Relaxed structures from a DFT study of Be on Ga's site at the antiphase boundary on (110) in GaP (F-43m); after sliding sideways from the ideal structure

They can include metastable forms, forms that only their symmetry keeps from distorting, and reference structures, such as a clean host or a free molecule. Many lattices were held, and may come from another functional. Learned potentials proposed many of the starting structures, and made any amorphous part.

A periodic cell with the fault and a point defect at one site (1 Be, 107 Ga and 108 P atoms, charge -1), relaxed in r2SCAN:
216
Lattice="0 10.9329 0 -11.5961 0 0 0 0 34.8195" pbc="T T T"
Ga -9.665 2.936 0.985
Ga -5.798 2.946 0.983
Ga -1.931 2.936 0.986
P -7.735 4.309 0.958
P -3.861 4.309 0.958
P 0 4.306 0.955
Ga -9.667 8.404 0.983
Ga -5.798 8.402 0.98
Ga -1.929 8.404 0.983
P -7.731 9.769 0.954
P -3.865 9.769 0.954
P 0 9.773 0.969
Ga -7.735 0.209 2.883
Ga -3.86 0.209 2.883
Ga 0 0.181 2.928
P -9.67 1.569 2.918
P -5.798 1.572 2.914
P -1.926 1.569 2.918
Ga -7.743 5.676 2.894
Ga -3.853 5.676 2.894
Ga 0 5.672 2.89
P -5.798 7.032 2.919
P -9.673 7.053 2.931
P -1.923 7.053 2.931
P -7.742 4.301 4.799
P -3.854 4.301 4.799
P 0 4.302 4.797
P -7.734 9.778 4.794
P -3.862 9.778 4.794
Ga -9.671 2.919 4.891
Ga -1.924 2.919 4.891
Ga -5.798 2.957 4.858
Ga -5.798 8.428 4.853
Ga -9.703 8.462 4.87
Ga -1.893 8.463 4.87
P 0.001 9.868 4.917
Be 0 0.186 6.696
Ga -7.77 0.102 6.798
Ga -3.825 0.102 6.799
P -9.769 1.421 6.76
P -1.826 1.421 6.76
P -5.798 1.49 6.76
Ga -7.738 5.557 6.801
Ga -3.857 5.557 6.801
Ga 0 5.558 6.801
P -9.663 6.978 6.764
P -5.798 6.966 6.762
P -1.932 6.978 6.764
Ga 0 9.635 8.428
Ga -7.747 3.989 8.628
Ga -3.849 3.989 8.628
Ga 0 3.996 8.635
Ga -7.745 9.468 8.63
Ga -3.85 9.468 8.63
P -9.676 2.566 8.655
P -5.798 2.592 8.676
P -1.92 2.566 8.655
P -9.701 8.093 8.671
P -5.798 8.064 8.68
P -1.895 8.093 8.672
Ga -9.684 1.135 10.581
Ga -5.798 1.135 10.587
Ga -1.912 1.135 10.581
P -7.74 5.246 10.637
P -3.855 5.246 10.637
P 0 5.25 10.644
Ga -9.67 6.624 10.566
Ga -5.798 6.596 10.579
Ga -1.926 6.624 10.566
P -7.736 10.717 10.644
P -3.86 10.717 10.644
P 0 10.693 10.601
P -9.665 2.523 12.526
P -5.798 2.527 12.527
P -1.931 2.524 12.526
P -9.665 7.991 12.525
P -5.798 7.986 12.524
P -1.931 7.991 12.525
Ga 0 9.366 12.534
Ga -7.735 3.892 12.558
Ga -3.861 3.893 12.558
Ga 0 3.894 12.561
Ga -7.732 9.357 12.557
Ga -3.864 9.356 12.557
Ga -9.666 1.159 14.464
Ga -5.798 1.16 14.466
Ga -1.931 1.159 14.465
P -7.732 5.26 14.49
P -3.865 5.26 14.49
P 0 5.261 14.492
Ga -9.664 6.629 14.465
Ga -5.798 6.626 14.466
Ga -1.932 6.629 14.465
P -7.731 10.725 14.49
P -3.866 10.725 14.49
P 0 10.723 14.481
P -9.664 2.524 16.417
P -5.798 2.525 16.418
P -1.933 2.524 16.417
Ga -7.732 3.894 16.412
Ga -3.865 3.894 16.412
Ga 0 3.894 16.412
P -9.664 7.992 16.417
P -5.798 7.992 16.418
P -1.933 7.992 16.417
Ga -7.731 9.361 16.412
Ga -3.866 9.361 16.412
Ga 0 9.362 16.407
P -7.732 5.26 18.344
P -3.866 5.26 18.344
P -0.001 5.26 18.345
P -7.731 10.727 18.345
P -3.866 10.727 18.345
P -0.001 10.726 18.342
Ga -9.664 1.161 18.357
Ga -5.799 1.161 18.358
Ga -1.933 1.161 18.357
Ga -9.664 6.628 18.357
Ga -5.799 6.627 18.357
Ga -1.933 6.628 18.357
P -9.664 2.525 20.309
P -5.799 2.526 20.31
P -1.933 2.526 20.309
Ga -7.732 3.894 20.266
Ga -3.866 3.894 20.266
Ga -0.001 3.894 20.267
P -9.664 7.992 20.309
P -5.799 7.992 20.309
P -1.933 7.992 20.309
Ga -7.732 9.36 20.266
Ga -3.866 9.36 20.266
Ga -0.001 9.361 20.265
Ga -9.664 1.143 22.245
Ga -5.799 1.143 22.245
Ga -1.934 1.143 22.245
P -7.732 5.248 22.194
P -3.866 5.248 22.194
P -0.001 5.248 22.194
Ga -9.664 6.609 22.245
Ga -5.799 6.609 22.245
Ga -1.934 6.609 22.245
P -7.732 10.714 22.194
P -3.866 10.714 22.194
P -0.001 10.714 22.194
P -9.664 2.591 24.17
P -5.799 2.592 24.169
P -1.933 2.591 24.17
Ga -7.732 4.012 24.208
Ga -3.866 4.012 24.208
Ga -0.001 4.012 24.208
P -9.664 8.058 24.169
P -5.799 8.058 24.169
P -1.933 8.058 24.169
Ga -7.731 9.478 24.208
Ga -3.866 9.478 24.208
Ga -0.001 9.478 24.208
Ga -7.731 0.086 26.058
Ga -3.866 0.086 26.058
Ga -0.001 0.085 26.059
P -9.664 1.506 26.096
P -5.799 1.506 26.096
P -1.933 1.506 26.096
Ga -7.732 5.552 26.058
Ga -3.866 5.552 26.058
Ga -0.001 5.552 26.058
P -9.664 6.972 26.096
P -5.799 6.972 26.096
P -1.933 6.972 26.096
Ga -9.664 2.954 28.021
Ga -5.799 2.955 28.021
Ga -1.933 2.954 28.021
Ga -9.664 8.421 28.022
Ga -5.799 8.42 28.021
Ga -1.933 8.421 28.022
P -7.732 4.316 28.072
P -3.866 4.316 28.072
P -0.001 4.316 28.072
P -7.731 9.782 28.071
P -3.866 9.782 28.071
P -0.001 9.783 28.073
Ga -7.731 0.204 30
Ga -3.866 0.204 30
Ga 0 0.203 30.003
P -9.664 1.572 29.957
P -5.798 1.572 29.957
P -1.933 1.572 29.957
Ga -7.732 5.67 30.001
Ga -3.865 5.67 30.001
Ga 0 5.67 30.001
P -9.664 7.039 29.958
P -5.798 7.038 29.957
P -1.933 7.039 29.958
Ga -9.664 2.935 31.911
Ga -5.798 2.937 31.91
Ga -1.932 2.935 31.911
P -7.731 4.304 31.922
P -3.865 4.304 31.922
P 0 4.304 31.921
Ga -9.664 8.404 31.911
Ga -5.798 8.403 31.909
Ga -1.932 8.404 31.911
P -7.731 9.772 31.921
P -3.866 9.772 31.921
P 0 9.773 31.927
P -9.664 7.04 33.849
P -5.798 7.038 33.847
P -1.932 7.04 33.849
Ga -7.731 0.205 33.855
Ga -3.866 0.205 33.855
Ga 0 0.203 33.865
P -9.664 1.573 33.85
P -5.798 1.576 33.851
P -1.933 1.573 33.85
Ga -7.732 5.671 33.854
Ga -3.864 5.671 33.854
Ga 0 5.67 33.854

A periodic cell with the fault and a point defect at one site (1 Be, 107 Ga and 108 P atoms, charge -1), relaxed in r2SCAN:
216
Lattice="0 10.9329 0 -11.5961 0 0 0 0 34.8195" pbc="T T T"
Ga -9.663 2.921 1.033
Ga -5.802 2.944 0.979
Ga -1.927 2.944 0.979
P -11.59 4.305 0.958
P -7.736 4.304 0.957
P -3.865 4.307 0.952
Ga -9.662 8.408 0.982
Ga -5.809 8.409 0.989
Ga -1.92 8.409 0.989
P -11.588 9.785 0.966
P -7.737 9.785 0.966
P -3.865 9.765 0.959
Ga -3.864 0.22 2.875
Ga -11.55 0.251 2.886
Ga -7.774 0.25 2.886
P -5.803 1.574 2.913
P -1.926 1.574 2.913
Ga -11.583 5.635 2.92
Ga -7.742 5.634 2.92
Ga -3.864 5.677 2.882
P -9.662 7.03 2.911
P -5.811 7.024 2.917
P -1.918 7.024 2.917
P -9.662 1.657 3.031
Be -9.662 2.961 4.838
Ga -5.845 2.986 4.84
Ga -1.884 2.985 4.84
P -11.473 4.223 4.785
P -7.852 4.223 4.785
P -3.864 4.301 4.786
Ga -9.662 8.425 4.839
Ga -5.803 8.428 4.838
Ga -1.925 8.428 4.838
P -11.593 9.787 4.784
P -7.732 9.787 4.785
P -3.864 9.78 4.785
P -9.663 1.6 6.642
P -5.804 1.504 6.749
P -1.925 1.504 6.749
Ga -11.584 5.522 6.744
Ga -7.742 5.522 6.744
P -9.663 6.96 6.75
P -5.807 6.957 6.742
P -1.922 6.958 6.742
Ga -11.543 0.132 6.776
Ga -7.782 0.132 6.776
Ga -3.864 0.099 6.788
Ga -3.864 5.556 6.781
P -9.663 2.584 8.633
Ga -11.585 4.012 8.618
Ga -7.74 4.011 8.619
Ga -3.865 4.007 8.627
Ga -11.585 9.492 8.607
Ga -7.742 9.492 8.607
Ga -3.865 9.468 8.618
P -5.801 2.593 8.673
P -1.929 2.593 8.673
P -9.663 8.055 8.669
P -5.809 8.059 8.66
P -1.921 8.06 8.66
Ga -9.663 1.146 10.554
Ga -5.799 1.137 10.58
Ga -1.932 1.137 10.579
P -7.731 5.246 10.642
P 0.001 5.246 10.642
P -3.865 5.253 10.642
Ga -9.663 6.607 10.582
Ga -5.803 6.61 10.578
Ga -1.928 6.61 10.578
P -11.594 10.712 10.64
P -7.732 10.712 10.64
P -3.865 10.707 10.641
P -9.664 2.519 12.515
P -5.797 2.522 12.526
P -1.934 2.522 12.526
P -9.664 7.989 12.529
P -5.8 7.989 12.527
P -1.932 7.99 12.527
Ga -7.733 3.889 12.559
Ga -3.866 3.894 12.559
Ga 0.001 3.89 12.559
Ga -7.732 9.359 12.559
Ga -3.866 9.356 12.562
Ga 0 9.359 12.559
Ga -9.665 1.16 14.461
Ga -5.799 1.16 14.469
Ga -1.934 1.16 14.469
P -7.732 5.256 14.492
P -3.866 5.258 14.492
P -0.001 5.256 14.491
Ga -9.665 6.625 14.469
Ga -5.8 6.625 14.468
Ga -1.933 6.625 14.468
P -7.732 10.725 14.491
P -3.866 10.724 14.492
P -0.001 10.725 14.491
P -9.665 2.522 16.416
P -5.799 2.523 16.42
P -1.934 2.523 16.42
Ga -7.733 3.892 16.415
Ga -3.867 3.893 16.416
Ga -0.001 3.892 16.415
P -9.665 7.989 16.419
P -5.8 7.989 16.419
P -1.934 7.99 16.419
Ga -7.733 9.36 16.415
Ga -3.867 9.359 16.415
Ga -0.001 9.36 16.415
P -7.733 5.258 18.347
P -3.867 5.259 18.347
P -0.002 5.258 18.347
P -7.733 10.725 18.346
P -3.868 10.724 18.347
P -0.002 10.725 18.346
Ga -9.666 1.16 18.359
Ga -5.8 1.159 18.361
Ga -1.935 1.159 18.361
Ga -9.666 6.626 18.361
Ga -5.801 6.626 18.361
Ga -1.934 6.626 18.361
P -9.666 2.524 20.311
P -5.8 2.524 20.312
P -1.935 2.524 20.312
Ga -7.733 3.893 20.271
Ga -3.868 3.893 20.271
Ga -0.002 3.893 20.271
P -9.666 7.99 20.311
P -5.801 7.99 20.311
P -1.935 7.99 20.311
Ga -7.733 9.359 20.271
Ga -3.868 9.359 20.271
Ga -0.002 9.359 20.271
P -7.733 5.247 22.197
P -3.868 5.248 22.197
P -0.002 5.247 22.197
P -7.733 10.714 22.197
P -3.868 10.713 22.197
P -0.003 10.714 22.197
Ga -9.666 1.142 22.25
Ga -5.801 1.142 22.25
Ga -1.935 1.142 22.25
Ga -9.666 6.609 22.25
Ga -5.801 6.609 22.25
Ga -1.935 6.609 22.25
P -9.666 2.592 24.173
P -5.8 2.592 24.172
P -1.935 2.592 24.172
Ga -7.733 4.012 24.213
Ga -3.867 4.013 24.212
Ga -0.002 4.012 24.213
P -9.666 8.058 24.172
P -5.801 8.058 24.172
P -1.935 8.058 24.172
Ga -7.733 9.479 24.212
Ga -3.868 9.478 24.213
Ga -0.002 9.479 24.212
Ga -7.733 0.087 26.063
Ga -3.867 0.087 26.063
Ga -0.002 0.087 26.063
P -9.665 1.507 26.101
P -5.8 1.507 26.099
P -1.935 1.507 26.099
Ga -7.733 5.554 26.063
Ga -3.867 5.554 26.062
Ga -0.002 5.553 26.063
P -9.665 6.974 26.099
P -5.8 6.974 26.1
P -1.934 6.974 26.099
Ga -9.665 2.955 28.029
Ga -5.799 2.956 28.026
Ga -1.934 2.956 28.026
Ga -9.665 8.423 28.026
Ga -5.8 8.423 28.027
Ga -1.934 8.423 28.027
P -7.732 4.317 28.075
P -3.867 4.318 28.074
P -0.001 4.317 28.075
P -7.733 9.785 28.075
P -3.867 9.784 28.075
P -0.001 9.785 28.075
Ga -7.732 0.208 30.005
Ga -3.866 0.206 30.004
Ga -0.001 0.208 30.005
P -9.664 1.577 29.967
P -5.799 1.575 29.959
P -1.934 1.575 29.96
Ga -7.732 5.671 30.005
Ga -3.866 5.673 30.004
Ga 0 5.671 30.005
P -9.664 7.04 29.959
P -5.8 7.04 29.96
P -1.933 7.04 29.96
Ga -9.664 2.938 31.928
Ga -5.798 2.939 31.915
Ga -1.933 2.939 31.915
P -7.731 4.306 31.926
P -3.866 4.31 31.925
P 0 4.307 31.926
Ga -9.664 8.406 31.913
Ga -5.8 8.407 31.914
Ga -1.931 8.407 31.914
P -7.732 9.774 31.923
P -3.866 9.772 31.923
P 0.001 9.775 31.924
P -5.798 1.572 33.85
P -1.933 1.572 33.85
P -9.663 7.043 33.849
Ga -11.591 0.207 33.86
Ga -7.735 0.207 33.86
Ga -3.865 0.203 33.859
P -9.663 1.579 33.87
Ga -11.594 5.671 33.863
Ga -7.732 5.671 33.862
Ga -3.865 5.68 33.858
P -5.802 7.045 33.853
P -1.928 7.046 33.853

A periodic cell with the fault and a point defect at one site (1 Be, 107 Ga and 108 P atoms, charge -1), relaxed in r2SCAN:
216
Lattice="0 10.9329 0 -11.5961 0 0 0 0 34.8195" pbc="T T T"
P 0 4.299 0.949
Ga -9.676 2.906 1.013
Ga -5.798 2.949 0.976
Ga -1.92 2.906 1.012
P -7.745 4.295 0.955
P -3.851 4.294 0.955
Ga -5.798 8.422 0.97
Ga -9.708 8.455 0.981
Ga -1.888 8.454 0.981
P -7.736 9.776 0.954
P -3.86 9.776 0.954
P 0 9.863 1.074
Ga -7.776 0.241 2.865
Ga -3.82 0.241 2.865
Be -0.001 0.212 2.865
P -9.782 1.486 2.902
P -1.814 1.487 2.902
P -5.798 1.565 2.902
Ga -7.738 5.681 2.865
Ga -3.857 5.681 2.865
Ga 0 5.68 2.863
P -5.798 7.038 2.903
P -1.929 7.05 2.904
P -9.667 7.05 2.904
P 0 9.876 4.653
Ga -9.676 2.922 4.782
Ga -1.919 2.921 4.782
Ga -5.798 2.963 4.821
P -7.744 4.302 4.773
P -3.851 4.302 4.773
P 0 4.31 4.777
Ga -5.798 8.437 4.828
Ga -9.711 8.473 4.816
Ga -1.885 8.473 4.815
P -7.736 9.785 4.773
P -3.86 9.785 4.772
Ga 0 0.064 6.722
P -9.67 1.503 6.74
P -5.798 1.506 6.746
P -1.926 1.503 6.74
P -9.671 6.989 6.733
P -5.797 6.967 6.741
P -1.925 6.989 6.733
Ga -7.735 0.092 6.776
Ga -3.86 0.092 6.776
Ga -7.744 5.56 6.769
Ga -3.851 5.56 6.769
Ga 0 5.56 6.774
Ga -7.737 4.015 8.619
Ga -3.859 4.015 8.619
Ga 0 4.013 8.62
Ga -7.731 9.477 8.621
Ga -3.864 9.477 8.621
Ga 0 9.485 8.6
P -9.665 2.591 8.664
P -5.798 2.6 8.667
P -1.931 2.591 8.664
P -9.666 8.059 8.669
P -5.798 8.055 8.667
P -1.93 8.059 8.668
Ga -9.664 1.142 10.578
Ga -5.798 1.145 10.581
Ga -1.932 1.142 10.578
P -7.731 5.247 10.643
P -3.864 5.247 10.643
P 0 5.246 10.643
Ga -9.664 6.608 10.581
Ga -5.798 6.607 10.582
Ga -1.932 6.609 10.581
P -7.73 10.715 10.643
P -3.866 10.715 10.642
P 0 10.713 10.631
P -9.664 2.522 12.527
P -5.798 2.524 12.529
P -1.933 2.522 12.527
P -9.664 7.991 12.528
P -5.798 7.99 12.528
P -1.933 7.991 12.527
Ga -7.731 3.892 12.563
Ga -3.865 3.892 12.563
Ga 0 3.892 12.563
Ga -7.731 9.36 12.562
Ga -3.866 9.36 12.562
Ga 0 9.361 12.554
Ga -9.664 1.159 14.47
Ga -5.798 1.159 14.471
Ga -1.932 1.159 14.47
P -7.731 5.258 14.494
P -3.865 5.258 14.494
P 0 5.258 14.494
Ga -9.664 6.627 14.471
Ga -5.798 6.626 14.471
Ga -1.933 6.627 14.47
P -7.731 10.725 14.494
P -3.866 10.724 14.494
P 0 10.724 14.49
P -9.664 2.522 16.421
P -5.798 2.522 16.422
P -1.933 2.522 16.421
Ga -7.731 3.892 16.418
Ga -3.865 3.892 16.417
Ga 0 3.892 16.418
P -9.664 7.989 16.422
P -5.798 7.988 16.422
P -1.933 7.989 16.421
Ga -7.731 9.358 16.418
Ga -3.866 9.358 16.418
Ga 0 9.359 16.416
P -7.731 5.256 18.349
P -3.865 5.256 18.349
P 0 5.256 18.349
P -7.731 10.722 18.349
P -3.866 10.722 18.349
P 0 10.722 18.348
Ga -9.664 1.157 18.364
Ga -5.798 1.157 18.364
Ga -1.933 1.157 18.364
Ga -9.664 6.624 18.364
Ga -5.798 6.624 18.364
Ga -1.933 6.624 18.364
P -9.664 2.52 20.314
P -5.798 2.52 20.314
P -1.933 2.52 20.314
Ga -7.731 3.889 20.274
Ga -3.865 3.889 20.274
Ga 0 3.889 20.274
P -9.664 7.987 20.314
P -5.798 7.987 20.314
P -1.933 7.987 20.314
Ga -7.731 9.356 20.274
Ga -3.866 9.356 20.274
Ga 0 9.356 20.274
P -7.731 5.243 22.2
P -3.865 5.243 22.2
P 0 5.243 22.199
P -7.731 10.71 22.2
P -3.865 10.709 22.2
P 0 10.709 22.201
Ga -9.664 1.138 22.254
Ga -5.798 1.138 22.254
Ga -1.933 1.138 22.254
Ga -9.663 6.605 22.254
Ga -5.798 6.604 22.254
Ga -1.933 6.605 22.254
P -9.663 2.587 24.175
P -5.798 2.588 24.175
P -1.932 2.587 24.175
Ga -7.731 4.008 24.218
Ga -3.865 4.009 24.218
Ga 0 4.009 24.217
P -9.663 8.054 24.175
P -5.798 8.054 24.175
P -1.932 8.054 24.175
Ga -7.731 9.475 24.217
Ga -3.865 9.475 24.217
Ga 0 9.475 24.22
Ga -7.731 0.084 26.067
Ga -3.865 0.084 26.067
Ga 0 0.083 26.071
P -9.663 1.504 26.103
P -5.798 1.504 26.102
P -1.933 1.504 26.103
Ga -7.731 5.551 26.067
Ga -3.865 5.551 26.067
Ga 0 5.551 26.066
P -9.664 6.971 26.103
P -5.798 6.97 26.102
P -1.932 6.971 26.103
Ga -9.664 2.953 28.031
Ga -5.798 2.955 28.03
Ga -1.932 2.953 28.031
Ga -9.664 8.422 28.031
Ga -5.798 8.421 28.03
Ga -1.932 8.422 28.031
P -7.731 4.315 28.078
P -3.865 4.316 28.078
P 0 4.315 28.077
P -7.73 9.783 28.078
P -3.866 9.783 28.078
P 0 9.784 28.085
Ga -7.73 0.206 30.008
Ga -3.866 0.206 30.009
Ga 0 0.203 30.021
P -9.664 1.573 29.965
P -5.798 1.576 29.964
P -1.932 1.573 29.965
Ga -7.732 5.672 30.008
Ga -3.864 5.672 30.008
Ga 0 5.671 30.007
P -9.664 7.041 29.963
P -5.798 7.039 29.962
P -1.932 7.041 29.963
Ga -9.665 2.937 31.922
Ga -5.798 2.946 31.918
Ga -1.931 2.937 31.921
P -7.735 4.31 31.93
P -3.861 4.31 31.929
P 0 4.307 31.926
Ga -9.668 8.407 31.918
Ga -5.798 8.404 31.917
Ga -1.928 8.407 31.919
P -7.731 9.771 31.925
P -3.865 9.771 31.925
P 0 9.777 31.945
P -5.798 1.576 33.849
Ga -7.736 0.211 33.857
Ga -3.86 0.211 33.857
Ga 0 0.186 33.909
P -9.67 1.573 33.854
P -1.927 1.573 33.854
Ga -7.743 5.679 33.865
Ga -3.854 5.678 33.865
Ga 0 5.677 33.859
P -5.798 7.036 33.854
P -9.671 7.056 33.862
P -1.925 7.055 33.862

A periodic cell with the fault and a point defect at one site (1 Be, 107 Ga and 108 P atoms, charge -1), relaxed in r2SCAN:
216
Lattice="0 10.9329 0 -11.5961 0 0 0 0 34.8195" pbc="T T T"
P -11.476 4.216 0.942
P -7.851 4.215 0.941
P -3.865 4.295 0.942
P -11.593 9.779 0.942
P -7.734 9.779 0.943
P -3.866 9.769 0.942
Be -9.663 2.945 0.955
Ga -5.844 2.972 0.958
Ga -1.886 2.972 0.958
Ga -9.664 8.409 0.959
Ga -5.806 8.412 0.959
Ga -1.926 8.412 0.959
Ga -11.552 0.251 2.843
Ga -7.776 0.251 2.844
P -9.664 1.662 2.774
Ga -11.583 5.635 2.81
Ga -7.744 5.635 2.81
Ga -3.866 5.679 2.848
Ga -3.866 0.22 2.853
P -5.804 1.574 2.893
P -1.928 1.574 2.892
P -9.664 7.029 2.896
P -5.813 7.024 2.889
P -1.919 7.024 2.89
Ga -9.664 2.936 4.767
Ga -5.803 2.96 4.817
Ga -1.928 2.96 4.817
P -11.591 4.315 4.77
P -7.737 4.315 4.77
P -3.866 4.317 4.775
Ga -9.664 8.424 4.815
Ga -5.811 8.426 4.808
Ga -1.92 8.426 4.808
P -11.588 9.796 4.76
P -7.739 9.796 4.761
P -3.866 9.775 4.768
P -9.664 1.507 6.729
P -5.799 1.504 6.745
P -1.933 1.504 6.744
P -9.664 6.974 6.747
P -5.802 6.976 6.743
P -1.93 6.976 6.742
Ga -11.592 0.087 6.774
Ga -7.736 0.087 6.774
Ga -3.866 0.084 6.775
Ga -11.595 5.553 6.772
Ga -7.733 5.553 6.772
Ga -3.866 5.561 6.776
Ga -7.732 4.011 8.622
Ga -3.866 4.014 8.624
Ga 0 4.011 8.622
Ga -7.732 9.479 8.625
Ga -3.866 9.477 8.626
Ga 0 9.479 8.625
P -9.664 2.59 8.659
P -5.798 2.591 8.67
P -1.934 2.591 8.67
P -9.664 8.058 8.674
P -5.8 8.058 8.671
P -1.932 8.058 8.671
Ga -9.664 1.144 10.581
Ga -5.798 1.143 10.587
Ga -1.933 1.143 10.587
P -7.731 5.245 10.644
P -3.866 5.247 10.646
P 0 5.245 10.644
Ga -9.664 6.607 10.587
Ga -5.799 6.607 10.586
Ga -1.932 6.607 10.586
P -7.731 10.715 10.645
P -3.866 10.714 10.646
P 0 10.715 10.645
P -9.664 2.525 12.529
P -5.798 2.525 12.532
P -1.934 2.525 12.532
P -9.664 7.991 12.531
P -5.799 7.992 12.53
P -1.933 7.992 12.53
Ga -7.731 3.894 12.568
Ga -3.866 3.894 12.568
Ga 0 3.894 12.568
Ga -7.732 9.361 12.567
Ga -3.866 9.36 12.567
Ga 0 9.361 12.567
Ga -9.664 1.163 14.475
Ga -5.799 1.163 14.477
Ga -1.933 1.163 14.477
P -7.732 5.261 14.496
P -3.866 5.262 14.496
P 0 5.261 14.496
Ga -9.664 6.629 14.477
Ga -5.799 6.629 14.476
Ga -1.933 6.63 14.476
P -7.731 10.728 14.496
P -3.866 10.727 14.496
P -0.001 10.728 14.496
P -9.664 2.527 16.423
P -5.799 2.527 16.424
P -1.934 2.527 16.424
Ga -7.732 3.896 16.422
Ga -3.866 3.897 16.423
Ga -0.001 3.896 16.422
P -9.664 7.994 16.424
P -5.799 7.994 16.424
P -1.933 7.994 16.424
Ga -7.732 9.363 16.423
Ga -3.866 9.363 16.422
Ga -0.001 9.363 16.422
Ga -9.664 1.163 18.369
Ga -5.799 1.163 18.368
Ga -1.934 1.163 18.368
P -7.732 5.261 18.352
P -3.866 5.262 18.352
P -0.001 5.261 18.351
Ga -9.664 6.629 18.368
Ga -5.799 6.629 18.368
Ga -1.933 6.629 18.368
P -7.732 10.728 18.352
P -3.866 10.728 18.351
P -0.001 10.728 18.352
P -9.664 2.526 20.318
P -5.799 2.526 20.317
P -1.933 2.526 20.317
Ga -7.731 3.894 20.278
Ga -3.866 3.895 20.278
Ga -0.001 3.894 20.278
P -9.664 7.992 20.317
P -5.799 7.992 20.317
P -1.933 7.992 20.317
Ga -7.732 9.361 20.278
Ga -3.866 9.361 20.278
Ga 0 9.361 20.278
P -7.731 5.247 22.204
P -3.866 5.247 22.203
P 0 5.247 22.203
P -7.731 10.714 22.204
P -3.866 10.713 22.203
P 0 10.714 22.204
Ga -9.664 1.143 22.26
Ga -5.798 1.142 22.257
Ga -1.933 1.142 22.257
Ga -9.664 6.608 22.258
Ga -5.799 6.608 22.258
Ga -1.933 6.608 22.258
P -9.664 2.59 24.181
P -5.798 2.59 24.177
P -1.933 2.59 24.177
Ga -7.731 4.01 24.221
Ga -3.865 4.01 24.22
Ga 0 4.01 24.221
P -9.664 8.056 24.178
P -5.799 8.056 24.178
P -1.932 8.056 24.178
Ga -7.731 9.477 24.221
Ga -3.866 9.477 24.221
Ga 0 9.477 24.221
Ga -7.731 0.086 26.072
Ga -3.866 0.085 26.071
Ga 0 0.086 26.072
P -9.664 1.506 26.11
P -5.798 1.505 26.104
P -1.933 1.505 26.104
Ga -7.731 5.55 26.073
Ga -3.866 5.551 26.071
Ga 0 5.55 26.073
P -9.664 6.97 26.104
P -5.799 6.97 26.105
P -1.932 6.97 26.105
Ga -9.664 2.952 28.047
Ga -5.798 2.954 28.036
Ga -1.933 2.954 28.036
Ga -9.664 8.42 28.034
Ga -5.8 8.421 28.035
Ga -1.931 8.421 28.035
P -7.731 4.315 28.082
P -3.866 4.317 28.081
P 0 4.314 28.082
P -7.732 9.782 28.08
P -3.866 9.78 28.079
P 0.001 9.782 28.08
Ga -11.592 0.204 30.013
Ga -7.735 0.204 30.013
Ga -3.866 0.2 30.012
P -9.664 1.575 29.982
P -5.798 1.568 29.963
P -1.933 1.568 29.964
Ga -11.595 5.668 30.016
Ga -7.733 5.668 30.016
Ga -3.865 5.677 30.012
P -9.664 7.038 29.963
P -5.802 7.041 29.967
P -1.929 7.041 29.967
Ga -5.803 2.941 31.916
Ga -1.928 2.941 31.916
P -11.591 4.302 31.928
P -7.736 4.302 31.928
P -3.866 4.304 31.923
Ga -9.664 8.406 31.918
Ga -5.81 8.407 31.925
Ga -1.921 8.407 31.925
P -11.589 9.783 31.937
P -7.738 9.783 31.937
P -3.866 9.763 31.929
Ga -9.664 2.918 31.968
Ga -3.866 0.218 33.848
P -5.804 1.574 33.847
P -1.928 1.574 33.848
P -9.664 7.03 33.845
Ga -11.552 0.25 33.858
Ga -7.776 0.249 33.858
Ga -11.584 5.634 33.891
Ga -7.743 5.634 33.891
Ga -3.866 5.677 33.853
P -5.812 7.025 33.851
P -1.919 7.025 33.851
P -9.664 1.659 33.964
